Relaxed point defects in SeS3P2Br2Zn8 (P-4)

Each is one defect in a periodic cell, named by the atoms that it adds and removes. Nearby atoms may have rearranged, and its site needn't be the most stable one. Unless it was free, the lattice is the bulk crystal's, which may come from another functional.

Zn in place of one Br atom (Br7P8S12Se4Zn33, charge +3), relaxed in r2SCAN:
64
Lattice="-11.202 0 0 0 -11.202 0 -5.601 -5.601 11.0655" pbc="T T T"
Se -11.184 -11.18 0.006
Se -5.603 -11.185 0.013
P -8.352 -8.383 0.03
Se -5.551 -5.595 0.039
Se -11.213 -5.517 0.033
P -2.8 -2.789 0.023
P -8.396 -2.743 0.038
Zn -4.286 -9.525 1.229
Zn -9.859 -9.571 1.253
Zn -6.896 -7.204 1.31
Zn -1.312 -7.189 1.254
Zn -9.877 -3.917 1.324
Zn -4.302 -3.914 1.301
Zn -6.871 -1.623 1.302
Zn -1.279 -1.616 1.258
Br -8.418 -11.19 2.841
Br -2.79 -11.173 2.794
S -11.165 -8.358 2.758
S -5.578 -8.404 2.803
Br -8.38 -5.568 2.81
Br -2.786 -5.591 2.813
S -5.594 -2.779 2.841
S -11.204 -2.748 2.851
Zn -12.384 -9.729 4.089
Zn -4.533 -6.914 4.168
Zn -9.849 -12.772 4.289
Zn -4.354 -12.707 4.346
Zn -6.783 -9.668 4.337
Zn -9.963 -7.107 4.301
Zn -12.384 -4.112 4.337
Zn -6.82 -4.065 4.352
P -11.192 -11.164 5.548
P -5.612 -11.218 5.525
S -8.368 -8.366 5.511
P -11.141 -5.607 5.55
S -2.791 -2.837 5.512
S -8.388 -13.989 5.59
S -13.934 -8.419 5.638
P -5.612 -5.556 5.599
Zn -9.419 -10.083 6.574
Zn -12.844 -6.572 6.636
Zn -12.624 -12.677 6.736
Zn -7.079 -12.433 6.778
Zn -12.68 -9.951 6.801
Zn -4.31 -9.943 6.841
Zn -7.106 -6.81 6.777
Zn -9.671 -4.366 6.774
Zn -4.104 -4.33 6.787
Br -11.174 -13.997 8.295
Br -5.56 -13.948 8.302
S -13.953 -11.191 8.27
S -8.383 -11.187 8.272
Br -5.603 -8.367 8.315
S -14.014 -5.552 8.297
S -8.377 -5.572 8.279
Zn -12.823 -15.478 9.822
Zn -7.19 -15.461 9.799
Zn -9.541 -12.491 9.814
Zn -7.241 -9.848 9.796
Zn -15.162 -6.877 9.821
Zn -15.299 -12.579 9.965
Zn -9.4 -6.716 9.973
Zn -12.986 -10.07 10.11
P -8.372 -13.981 11.056

Zn in place of one Br atom (Br7P8S12Se4Zn33, charge -1), relaxed in r2SCAN:
64
Lattice="-11.202 0 0 0 -11.202 0 -5.601 -5.601 11.0655" pbc="T T T"
P -8.521 -2.75 0.041
P -2.691 -2.841 0.036
Se -0.086 -11.142 0.086
Se -11.107 -5.676 0.114
Zn -4.354 -9.674 1.114
Zn -6.877 -7.165 1.13
Zn -4.35 -3.962 1.124
Zn -6.86 -1.639 1.133
Zn -9.878 -9.543 1.301
Zn -1.339 -7.278 1.307
Zn -9.905 -3.947 1.394
Zn -1.296 -1.645 1.385
S -5.618 -8.421 2.664
S -5.598 -2.795 2.735
Br -8.426 -11.211 2.773
Br -2.778 -11.192 2.829
S -11.202 -8.404 2.848
Br -8.411 -5.602 2.828
Br -2.777 -5.585 2.758
S -11.189 -2.769 2.982
Zn -6.814 -9.699 4.223
Zn -4.405 -7.109 4.184
Zn -4.359 -12.736 4.286
Zn -6.84 -4.045 4.292
Zn -10.018 -7.147 4.439
Zn -9.997 -12.586 4.513
Zn -12.381 -9.648 4.458
Zn -12.391 -4.161 4.485
P -5.664 -11.252 5.442
P -5.523 -5.538 5.419
S -8.279 -8.358 5.472
S -2.931 -8.428 5.454
S -13.946 -13.935 5.556
S -8.452 -2.851 5.563
P -11.317 -5.779 5.741
P -11.069 -10.977 5.792
Zn -6.995 -6.758 6.643
Zn -7.12 -12.471 6.715
Zn -4.199 -10.009 6.661
Zn -4.071 -4.319 6.703
Zn -12.667 -12.308 6.779
Zn -9.726 -4.478 6.776
Zn -12.94 -7.069 6.99
Zn -9.454 -9.648 7.092
S -14.136 -11.201 8.219
Zn -11.263 -8.398 8.162
S -8.283 -5.622 8.216
Br -11.201 -14.006 8.268
Br -5.61 -14.01 8.262
S -8.267 -11.253 8.32
Br -5.6 -8.395 8.267
S -14.13 -5.547 8.3
Zn -9.257 -7.498 9.245
Zn -13.113 -9.461 9.383
Zn -12.789 -15.606 9.846
Zn -7.305 -15.482 9.822
Zn -15.139 -12.557 9.802
Zn -9.629 -12.418 9.827
Zn -7.143 -10.019 9.936
Zn -15.265 -6.811 9.885
Se -11.068 -5.798 10.836
Se -11.351 -11.034 10.853
P -13.967 -14.055 11.046
P -8.461 -13.961 11.054

Zn in place of one Br atom (Br7P8S12Se4Zn33, charge -3), relaxed in r2SCAN:
64
Lattice="-11.202 0 0 0 -11.202 0 -5.601 -5.601 11.0655" pbc="T T T"
P -8.435 -8.472 0.029
P -2.839 -8.463 0
Se -5.668 -5.681 0.042
P -8.5 -2.89 0.008
Se -11.18 -5.652 0.151
Zn -4.367 -9.734 1.138
Zn -6.891 -1.706 1.086
Zn -4.334 -3.993 1.174
Zn -1.367 -1.579 1.229
Zn -9.945 -9.6 1.309
Zn -6.884 -7.346 1.252
Zn -1.365 -7.312 1.308
Zn -9.988 -3.856 1.4
S -5.586 -8.523 2.745
S -5.598 -2.773 2.748
Br -8.438 -11.198 2.797
Br -2.799 -11.187 2.813
Br -8.395 -5.561 2.782
Br -2.8 -5.586 2.753
S -11.227 -8.421 2.863
S -11.235 -2.551 2.886
Zn -4.419 -7.143 4.231
Zn -4.391 -12.682 4.296
Zn -6.837 -9.714 4.299
Zn -6.836 -4.029 4.289
Zn -12.404 -3.911 4.344
Zn -9.996 -7.047 4.356
Zn -10.013 -12.498 4.512
Zn -12.364 -9.561 4.584
S -8.324 -8.331 5.411
P -5.544 -5.538 5.424
S -8.42 -13.968 5.524
P -5.637 -11.215 5.524
S -2.921 -8.36 5.497
P -11.28 -5.508 5.459
S -14.001 -13.904 5.558
P -11.096 -10.967 5.861
Zn -7.08 -6.732 6.604
Zn -4.129 -9.964 6.725
Zn -9.7 -4.414 6.675
Zn -4.05 -4.367 6.713
Zn -7.088 -12.46 6.771
Zn -12.718 -12.293 6.825
Zn -12.507 -6.925 6.843
Zn -9.554 -9.539 7.181
Zn -11.56 -8.576 8.151
Br -5.639 -8.386 8.247
S -14.019 -5.572 8.224
S -8.399 -5.641 8.175
Br -5.646 -14.067 8.267
Br -11.219 -14.001 8.288
S -14.165 -11.252 8.309
S -8.307 -11.29 8.333
Zn -9.37 -7.762 8.975
Zn -12.753 -9.803 9.68
Zn -7.318 -15.566 9.766
Zn -9.594 -12.514 9.839
Zn -15.123 -6.932 9.755
Zn -12.861 -15.615 9.874
Zn -15.188 -12.545 9.87
Zn -7.237 -10.021 9.954
Se -11.142 -5.783 10.872
P -8.415 -8.395 11.027
Se -5.612 -5.598 11.017

Zn in place of one Br atom (Br7P8S12Se4Zn33, charge +2, atomic moments summing to 0.5 μB), relaxed in r2SCAN:
64
Lattice="-11.202 0 0 0 -11.202 0 -5.601 -5.601 11.0655" pbc="T T T"
Se -11.204 -11.195 0.007
Se -5.608 -11.191 0.003
P -8.369 -8.39 0.02
P -2.784 -8.381 -0.001
Se -11.192 -5.545 0.019
P -8.397 -2.758 0.008
P -2.789 -2.811 0.027
Zn -9.896 -9.56 1.246
Zn -4.304 -9.528 1.243
Zn -6.899 -7.205 1.293
Zn -1.309 -7.192 1.259
Zn -9.872 -3.932 1.309
Zn -4.305 -3.949 1.288
Zn -6.885 -1.635 1.288
Zn -1.281 -1.639 1.284
Br -8.432 -11.195 2.818
Br -2.804 -11.189 2.789
S -11.196 -8.378 2.779
S -5.59 -8.394 2.812
Br -8.401 -5.586 2.803
Br -2.793 -5.598 2.81
S -5.607 -2.803 2.822
S -11.181 -2.755 2.867
Zn -12.459 -9.695 4.176
Zn -4.383 -12.727 4.336
Zn -6.808 -9.69 4.323
Zn -9.98 -7.125 4.317
Zn -4.432 -7.037 4.286
Zn -12.399 -4.12 4.343
Zn -6.835 -4.084 4.341
Zn -9.898 -12.71 4.35
P -5.617 -11.221 5.52
S -8.383 -8.386 5.522
S -2.801 -2.833 5.509
S -8.401 -13.995 5.581
P -11.261 -11.144 5.559
S -13.979 -8.437 5.579
P -11.164 -5.627 5.564
P -5.614 -5.581 5.567
Zn -9.511 -10.045 6.632
Zn -12.722 -12.554 6.731
Zn -12.794 -6.705 6.695
Zn -7.089 -12.434 6.769
Zn -4.201 -9.976 6.767
Zn -7.101 -6.819 6.775
Zn -9.685 -4.374 6.774
Zn -4.102 -4.361 6.76
Zn -12.241 -9.578 7.191
S -13.987 -11.195 8.235
Br -11.2 -13.98 8.264
Br -5.565 -13.964 8.297
S -8.392 -11.188 8.266
Br -5.594 -8.391 8.286
S -14.012 -5.581 8.278
S -8.38 -5.58 8.282
Zn -12.827 -15.475 9.795
Zn -7.196 -15.453 9.797
Zn -9.549 -12.491 9.811
Zn -7.217 -9.862 9.789
Zn -15.176 -6.88 9.817
Zn -15.204 -12.517 9.884
Zn -12.885 -9.931 9.911
Zn -9.396 -6.735 9.979
Se -11.183 -11.183 11.057

Zn in place of one Br atom (Br7P8S12Se4Zn33, charge -2, atomic moments summing to 0.5 μB), relaxed in r2SCAN:
64
Lattice="-11.202 0 0 0 -11.202 0 -5.601 -5.601 11.0655" pbc="T T T"
Se -0.051 -11.186 0.002
P -8.415 -8.46 0.015
P -8.507 -2.815 0.028
Se -11.151 -5.665 0.131
Zn -4.374 -9.707 1.135
Zn -6.887 -1.649 1.124
Zn -6.902 -7.268 1.231
Zn -4.334 -3.98 1.163
Zn -9.926 -9.586 1.3
Zn -1.362 -7.299 1.298
Zn -1.349 -1.614 1.283
Zn -9.963 -3.889 1.385
S -5.597 -8.466 2.722
Br -2.796 -5.58 2.75
S -5.601 -2.778 2.744
Br -8.435 -11.204 2.796
Br -2.78 -11.181 2.819
S -11.223 -8.415 2.845
Br -8.418 -5.571 2.805
S -11.222 -2.643 2.917
Zn -4.407 -7.119 4.22
Zn -4.37 -12.7 4.285
Zn -6.82 -9.703 4.275
Zn -6.84 -4.03 4.292
Zn -10.007 -7.097 4.383
Zn -12.4 -4.016 4.387
Zn -10.011 -12.531 4.508
Zn -12.379 -9.607 4.513
S -8.309 -8.35 5.44
P -5.534 -5.531 5.424
S -8.438 -14.002 5.54
P -5.637 -11.228 5.493
S -2.914 -8.382 5.484
S -13.977 -13.914 5.552
P -11.297 -5.616 5.56
P -11.087 -10.963 5.83
Zn -7.039 -6.747 6.614
Zn -7.093 -12.468 6.746
Zn -4.148 -9.976 6.706
Zn -9.711 -4.442 6.713
Zn -4.057 -4.336 6.707
Zn -12.693 -12.303 6.798
Zn -12.722 -6.945 6.89
Zn -9.521 -9.581 7.164
Zn -11.485 -8.521 8.166
S -8.364 -5.659 8.185
Br -11.212 -14.003 8.276
Br -5.632 -14.048 8.268
S -8.293 -11.282 8.321
S -14.146 -11.235 8.275
Br -5.615 -8.392 8.252
S -14.075 -5.556 8.261
Zn -9.286 -7.736 9.003
Zn -12.901 -9.732 9.634
Zn -7.33 -15.556 9.786
Zn -15.181 -12.564 9.829
Zn -9.612 -12.493 9.818
Zn -15.199 -6.892 9.795
Zn -12.835 -15.612 9.88
Zn -7.207 -10.033 9.949
Se -11.119 -5.777 10.87
Se -11.299 -11.197 11.022
P -8.378 -8.414 11.039
P -8.454 -14.032 11.056

Zn in place of one S atom (Br8P8S11Se4Zn33, charge +2), relaxed in r2SCAN:
64
Lattice="-11.202 0 0 0 -11.202 0 -5.601 -5.601 11.0655" pbc="T T T"
Se -5.595 -5.589 0
P -8.399 -2.801 0.001
P -2.797 -2.8 0.049
Se -11.197 -0.015 0.002
Zn -9.889 -9.552 1.185
Zn -4.279 -9.603 1.233
Zn -6.908 -7.247 1.183
Zn -1.332 -7.216 1.221
Zn -9.922 -3.944 1.238
Zn -6.888 -1.659 1.247
Zn -4.303 -3.964 1.29
Zn -1.295 -1.635 1.293
S -11.219 -8.425 2.742
S -5.587 -8.377 2.747
Br -8.399 -11.178 2.774
Br -2.809 -11.195 2.803
Br -8.399 -5.618 2.774
Br -2.785 -5.602 2.793
S -11.196 -2.812 2.816
S -5.606 -2.788 2.815
Zn -6.537 -9.992 3.997
Zn -10.294 -6.787 3.976
Zn -9.968 -12.747 4.328
Zn -4.373 -12.732 4.345
Zn -12.451 -9.659 4.305
Zn -4.344 -7.136 4.299
Zn -12.437 -4.072 4.338
Zn -6.834 -4.053 4.331
S -14.002 -14.003 5.538
P -11.225 -11.207 5.456
S -2.803 -8.404 5.52
P -5.569 -5.589 5.459
S -8.402 -2.802 5.534
P -5.593 -11.231 5.596
Zn -8.386 -8.382 5.59
P -11.217 -5.569 5.596
Zn -12.723 -12.428 6.719
Zn -4.062 -9.971 6.732
Zn -12.745 -6.836 6.726
Zn -9.662 -4.357 6.75
Zn -4.074 -4.371 6.728
Zn -7.139 -12.451 6.756
Zn -9.983 -10.252 7.051
Zn -6.818 -6.544 7.051
Br -11.193 -13.993 8.247
S -13.986 -11.193 8.244
S -14.009 -5.611 8.243
Br -5.607 -14.015 8.258
S -8.382 -11.22 8.309
Br -11.186 -8.399 8.277
Br -5.614 -8.401 8.28
S -8.424 -5.585 8.311
Zn -12.832 -15.507 9.768
Zn -7.208 -15.482 9.833
Zn -15.163 -12.496 9.771
Zn -9.595 -12.533 9.828
Zn -12.855 -9.915 9.821
Zn -15.134 -6.885 9.821
Zn -7.251 -9.891 9.863
Zn -9.55 -6.909 9.875
P -13.999 -14.003 11.006
Se -5.592 -11.206 11.05
P -8.413 -14.013 11.06
Se -11.215 -5.605 11.053

Zn in place of one S atom (Br8P8S11Se4Zn33, charge +4), relaxed in r2SCAN:
64
Lattice="-11.202 0 0 0 -11.202 0 -5.601 -5.601 11.0655" pbc="T T T"
Se -5.627 -11.2 0.021
P -2.83 -8.431 0.016
Se -5.571 -5.63 0.006
Se -11.147 -0.081 0.005
P -2.733 -2.853 0.103
Zn -9.848 -9.592 1.192
Zn -6.888 -7.303 1.173
Zn -1.329 -7.231 1.211
Zn -9.91 -3.984 1.204
Zn -6.88 -1.703 1.245
Zn -4.255 -9.631 1.288
Zn -4.305 -3.984 1.29
Zn -1.252 -1.664 1.345
S -11.205 -8.44 2.722
S -5.594 -8.406 2.748
Br -8.391 -11.202 2.754
Br -2.772 -11.226 2.798
Br -8.366 -5.623 2.754
Br -2.768 -5.628 2.819
S -11.142 -2.871 2.829
S -5.589 -2.808 2.806
Zn -10.284 -6.717 3.786
Zn -6.451 -10.121 3.904
Zn -12.585 -3.988 4.211
Zn -4.359 -12.754 4.329
Zn -9.949 -12.717 4.28
Zn -12.43 -9.659 4.286
Zn -4.406 -7.177 4.304
Zn -6.817 -4.073 4.302
P -11.244 -11.237 5.426
S -8.351 -13.948 5.46
S -2.815 -8.426 5.47
P -11.202 -5.552 5.509
P -5.571 -5.591 5.455
P -5.55 -11.252 5.584
S -14.011 -2.823 5.553
Zn -12.964 -6.731 6.551
Zn -7.089 -12.456 6.74
Zn -12.743 -12.428 6.69
Zn -4.049 -9.981 6.728
Zn -4.096 -4.374 6.723
Zn -9.722 -4.061 6.67
Zn -10.011 -10.521 7.105
Zn -10.143 -6.687 7.165
Zn -6.674 -6.466 7.163
Br -11.194 -13.998 8.244
S -14.002 -11.229 8.233
S -14.002 -5.604 8.229
Br -5.62 -14.06 8.257
S -8.318 -11.271 8.321
Br -11.103 -8.525 8.316
Br -5.605 -8.413 8.271
S -8.475 -5.598 8.276
Zn -15.185 -12.535 9.749
Zn -12.829 -15.513 9.773
Zn -9.552 -12.537 9.833
Zn -7.213 -9.898 9.849
Zn -15.107 -6.946 9.774
Zn -12.969 -10.085 9.934
Zn -7.029 -15.377 9.988
Zn -9.419 -6.804 10.151
P -14.002 -14.015 10.993
Se -16.789 -11.237 11.039
P -13.989 -8.429 11.057

Zn in place of one S atom (Br8P8S11Se4Zn33, charge -2), relaxed in r2SCAN:
64
Lattice="-11.202 0 0 0 -11.202 0 -5.601 -5.601 11.0655" pbc="T T T"
Se -5.602 -11.199 0.034
P -8.389 -8.344 0.018
Se -11.164 -11.06 0.09
Zn -1.122 -7.399 0.846
Zn -6.818 -7.194 1.204
Zn -9.88 -3.934 1.228
Zn -1.259 -1.574 1.162
Zn -4.213 -9.578 1.3
Zn -4.262 -3.951 1.291
Zn -6.94 -1.609 1.314
Zn -9.738 -8.272 1.865
Br -8.267 -5.425 2.679
Br -2.828 -11.263 2.776
Br -8.369 -11.236 2.816
S -5.587 -8.414 2.801
Br -2.886 -5.582 2.755
S -11.217 -2.811 2.763
S -5.583 -2.774 2.795
Zn -11.854 -8.161 2.961
Zn -9.983 -12.702 4.27
Zn -4.305 -12.734 4.305
Zn -6.785 -9.781 4.313
Zn -9.909 -7.662 4.273
Zn -12.376 -4.219 4.257
Zn -6.816 -4.071 4.289
Zn -4.391 -7.126 4.354
Zn -12.379 -9.547 4.691
P -11.144 -5.836 5.339
P -5.574 -11.285 5.544
P -5.631 -5.591 5.524
S -13.956 -2.884 5.489
S -8.433 -2.84 5.506
P -11.215 -11.296 5.59
S -8.265 -8.544 5.681
S -2.981 -8.387 5.768
Zn -9.708 -4.529 6.56
Zn -7.11 -12.504 6.717
Zn -9.664 -10.098 6.745
Zn -12.734 -6.778 6.709
Zn -4.094 -4.39 6.718
Zn -12.698 -12.546 6.751
Zn -4.188 -10.023 6.842
Zn -7.083 -6.846 6.767
Br -11.28 -14.161 8.234
S -13.943 -11.204 8.229
Br -11.187 -8.411 8.247
S -8.455 -5.646 8.206
Br -5.57 -14.017 8.256
S -8.378 -11.277 8.257
Br -5.621 -8.347 8.336
S -14.003 -5.567 8.275
Zn -9.645 -12.567 9.7
Zn -7.286 -9.852 9.733
Zn -7.253 -15.629 9.793
Zn -15.086 -12.453 9.78
Zn -12.835 -9.85 9.782
Zn -9.605 -6.909 9.793
Zn -12.873 -15.524 9.884
Zn -15.221 -6.787 9.889
P -8.477 -14.055 10.896
Se -5.574 -11.097 10.886
Se -11.153 -11.153 10.997
P -8.409 -8.382 11.05
P -13.998 -8.343 11.032

Zn in place of one S atom (Br8P8S11Se4Zn33, charge -4), relaxed in r2SCAN:
64
Lattice="-11.202 0 0 0 -11.202 0 -5.601 -5.601 11.0655" pbc="T T T"
Se -5.648 -11.129 0.07
P -8.428 -8.38 0.084
P -8.337 -2.86 0.1
P -2.673 -8.398 0.168
Zn -1.286 -1.769 1.005
Zn -4.218 -3.954 1.071
Zn -9.891 -4.09 1.231
Zn -4.218 -9.573 1.317
Zn -1.121 -7.2 1.347
Zn -6.869 -1.653 1.329
Zn -9.912 -9.559 1.368
Zn -6.912 -7.229 1.355
Br -2.798 -11.321 2.679
S -5.483 -2.859 2.735
S -11.256 -2.849 2.692
Br -8.408 -11.303 2.763
S -5.533 -8.422 2.799
Br -8.333 -5.573 2.776
Br -2.84 -5.564 2.77
S -11.104 -8.358 2.908
Zn -10.06 -12.757 4.249
Zn -12.418 -9.677 4.25
Zn -12.398 -4.173 4.236
Zn -4.266 -12.9 4.345
Zn -6.795 -4.097 4.264
Zn -6.696 -9.694 4.462
Zn -4.517 -7.147 4.465
Zn -9.714 -7.349 5.188
P -11.422 -11.355 5.427
S -8.428 -2.792 5.418
P -5.438 -11.358 5.476
S -2.807 -8.417 5.505
P -11.225 -5.611 5.527
S -13.931 -2.945 5.538
P -5.634 -5.525 5.616
Zn -8.025 -8.69 6.008
Zn -9.938 -9.906 6.362
Zn -7.192 -12.284 6.618
Zn -7.462 -6.569 6.64
Zn -12.756 -6.788 6.742
Zn -9.774 -4.294 6.705
Zn -12.805 -12.512 6.78
Zn -4.072 -10.032 6.765
Zn -4.082 -4.385 6.785
S -8.615 -11.406 8.15
Br -11.286 -14.003 8.33
Br -5.56 -13.985 8.303
S -13.998 -11.271 8.328
Br -5.172 -8.411 8.343
S -13.984 -5.556 8.325
Zn -8.019 -9.029 8.396
Br -11.446 -8.314 8.397
S -8.479 -5.278 8.373
Zn -12.862 -15.416 9.834
Zn -12.819 -9.937 9.837
Zn -15.038 -6.973 9.846
Zn -7.121 -15.384 9.865
Zn -9.368 -12.557 9.895
Zn -9.557 -6.71 9.864
Zn -15.233 -12.441 9.969
P -8.381 -8.454 10.732
Se -5.713 -11.123 11.013
Se -11.157 -11.28 11.056
Se -16.729 -5.62 11.054

Zn in place of one S atom (Br8P8S11Se4Zn33, charge +1, atomic moments summing to 0.5 μB), relaxed in r2SCAN:
64
Lattice="-11.202 0 0 0 -11.202 0 -5.601 -5.601 11.0655" pbc="T T T"
Se -5.601 -5.597 0.003
P -8.396 -2.784 0.005
P -2.81 -2.793 0.026
Zn -9.945 -9.523 1.227
Zn -6.944 -7.217 1.233
Zn -1.361 -7.213 1.204
Zn -9.905 -3.95 1.25
Zn -4.306 -9.594 1.255
Zn -4.305 -3.964 1.285
Zn -6.891 -1.648 1.266
Zn -1.307 -1.629 1.277
S -11.283 -8.381 2.728
Br -8.395 -5.537 2.729
Br -8.392 -11.156 2.799
Br -2.819 -11.198 2.807
S -5.609 -8.374 2.781
Br -2.81 -5.591 2.78
S -11.196 -2.784 2.8
S -5.604 -2.791 2.823
Zn -6.572 -9.935 4.117
Zn -10.075 -7.021 4.174
Zn -9.968 -12.73 4.331
Zn -4.369 -12.739 4.349
Zn -12.438 -9.643 4.298
Zn -4.355 -7.124 4.32
Zn -6.848 -4.092 4.313
Zn -12.436 -4.047 4.324
S -13.993 -13.988 5.549
P -11.192 -11.169 5.474
S -2.807 -8.402 5.531
Zn -8.441 -8.326 5.474
P -11.231 -5.575 5.507
P -5.601 -5.61 5.493
S -8.402 -2.807 5.53
P -5.572 -11.254 5.615
Zn -12.691 -12.404 6.728
Zn -4.057 -9.972 6.748
Zn -12.731 -6.799 6.707
Zn -9.693 -4.396 6.705
Zn -4.086 -4.374 6.723
Zn -7.133 -12.466 6.766
Zn -9.807 -10.166 6.952
Zn -6.893 -6.753 6.963
Br -11.209 -14.002 8.245
Br -11.171 -8.4 8.25
S -14.008 -5.596 8.245
Br -5.6 -14.025 8.274
S -8.374 -11.254 8.327
S -13.967 -11.187 8.259
Br -5.546 -8.419 8.33
S -8.41 -5.613 8.257
Zn -12.844 -15.494 9.783
Zn -7.237 -15.506 9.808
Zn -9.62 -12.552 9.813
Zn -15.154 -12.487 9.784
Zn -12.834 -9.885 9.82
Zn -15.133 -6.874 9.823
Zn -9.56 -6.906 9.822
Zn -7.248 -9.893 9.851
P -14.016 -14.003 11.041
P -8.438 -14.03 11.049
Se -5.597 -11.199 11.052
Se -11.214 -5.608 11.051
Se -5.603 -5.605 11.06

Zn in place of one S atom (Br8P8S11Se4Zn33, charge +3, atomic moments summing to 0.5 μB), relaxed in r2SCAN:
64
Lattice="-11.202 0 0 0 -11.202 0 -5.601 -5.601 11.0655" pbc="T T T"
Se -5.639 -11.186 0.032
Se -5.583 -5.611 0.013
Se -11.18 -0.049 0.023
P -2.781 -2.815 0.07
Zn -9.879 -9.568 1.204
Zn -4.262 -9.592 1.25
Zn -6.891 -7.291 1.186
Zn -1.332 -7.223 1.198
Zn -9.909 -3.959 1.229
Zn -4.306 -3.972 1.294
Zn -6.894 -1.671 1.271
Zn -1.295 -1.647 1.33
S -11.234 -8.421 2.733
Br -8.404 -11.186 2.786
Br -2.797 -11.202 2.803
S -5.576 -8.389 2.761
Br -8.399 -5.619 2.77
Br -2.768 -5.621 2.825
S -11.165 -2.835 2.831
S -5.601 -2.807 2.822
Zn -6.43 -10.12 3.904
Zn -10.284 -6.757 3.874
Zn -4.335 -12.782 4.347
Zn -9.969 -12.721 4.33
Zn -12.462 -9.653 4.295
Zn -4.386 -7.143 4.334
Zn -12.469 -4.074 4.273
Zn -6.838 -4.058 4.334
S -8.396 -13.976 5.524
P -11.251 -11.203 5.451
S -2.81 -8.404 5.516
P -5.609 -5.597 5.481
S -13.97 -2.856 5.549
P -5.542 -11.269 5.586
P -11.177 -5.601 5.624
Zn -9.496 -7.143 6.527
Zn -12.735 -12.431 6.709
Zn -7.124 -12.432 6.739
Zn -4.057 -9.974 6.733
Zn -12.819 -6.834 6.723
Zn -4.102 -4.389 6.727
Zn -9.707 -4.182 6.789
Zn -6.842 -6.6 7.049
Zn -10.003 -10.328 7.065
S -13.997 -11.214 8.243
S -14.021 -5.608 8.246
Br -11.211 -13.982 8.27
Br -5.615 -14.034 8.252
S -8.365 -11.217 8.304
Br -11.158 -8.376 8.288
Br -5.618 -8.408 8.28
S -8.47 -5.564 8.317
Zn -12.855 -15.514 9.783
Zn -15.187 -12.518 9.759
Zn -9.562 -12.516 9.832
Zn -7.236 -9.877 9.849
Zn -15.14 -6.913 9.809
Zn -7.119 -15.459 9.873
Zn -12.919 -10.013 9.889
Zn -9.53 -6.851 10.008
P -14.013 -14.003 11.012
P -8.409 -14.028 11.043
Se -5.594 -11.207 11.044
P -13.989 -8.409 11.064

Zn in place of one S atom (Br8P8S11Se4Zn33, charge -1, atomic moments summing to 0.5 μB), relaxed in r2SCAN:
64
Lattice="-11.202 0 0 0 -11.202 0 -5.601 -5.601 11.0655" pbc="T T T"
P -8.379 -8.37 0.012
Se -5.609 -0.025 0.006
Se -11.142 -11.042 0.105
Zn -1.396 -7.283 1.031
Zn -1.232 -1.579 1.134
Zn -6.806 -7.19 1.173
Zn -9.895 -3.95 1.232
Zn -4.299 -9.574 1.273
Zn -4.284 -3.928 1.281
Zn -6.938 -1.626 1.296
Zn -9.454 -8.62 2.012
Br -8.275 -5.459 2.721
Br -8.369 -11.213 2.823
Br -2.854 -11.223 2.784
S -5.608 -8.397 2.804
Br -2.921 -5.558 2.75
S -11.222 -2.806 2.756
S -5.597 -2.771 2.806
Zn -11.659 -8.126 2.999
Zn -9.66 -7.432 4.21
Zn -12.374 -4.215 4.237
Zn -4.312 -12.753 4.331
Zn -10.019 -12.708 4.281
Zn -6.759 -9.772 4.337
Zn -6.822 -4.048 4.329
Zn -4.429 -7.106 4.356
Zn -12.613 -9.699 4.499
P -11.145 -5.863 5.3
P -11.228 -11.215 5.524
P -5.615 -5.562 5.548
S -13.927 -2.877 5.483
S -8.464 -2.829 5.507
P -5.573 -11.292 5.554
S -8.223 -8.499 5.684
S -2.973 -8.409 5.685
Zn -9.712 -4.546 6.558
Zn -12.698 -12.483 6.726
Zn -7.131 -12.492 6.715
Zn -9.692 -10.016 6.717
Zn -12.711 -6.841 6.685
Zn -4.054 -4.381 6.727
Zn -4.179 -10.031 6.843
Zn -7.044 -6.821 6.807
Br -11.276 -14.148 8.179
S -8.407 -11.243 8.225
Br -11.202 -8.404 8.238
S -8.437 -5.617 8.218
Br -5.578 -14.019 8.264
S -13.974 -11.231 8.259
Br -5.597 -8.378 8.347
S -13.976 -5.606 8.25
Zn -9.641 -12.556 9.675
Zn -7.225 -15.59 9.815
Zn -12.864 -15.537 9.848
Zn -15.155 -12.491 9.813
Zn -12.856 -9.866 9.783
Zn -7.278 -9.888 9.758
Zn -9.575 -6.908 9.776
Zn -15.21 -6.787 9.888
P -8.518 -14.063 10.911
Se -5.617 -11.168 10.993
Se -11.153 -11.149 10.984
P -14.013 -8.36 11.039
P -8.4 -8.384 11.047
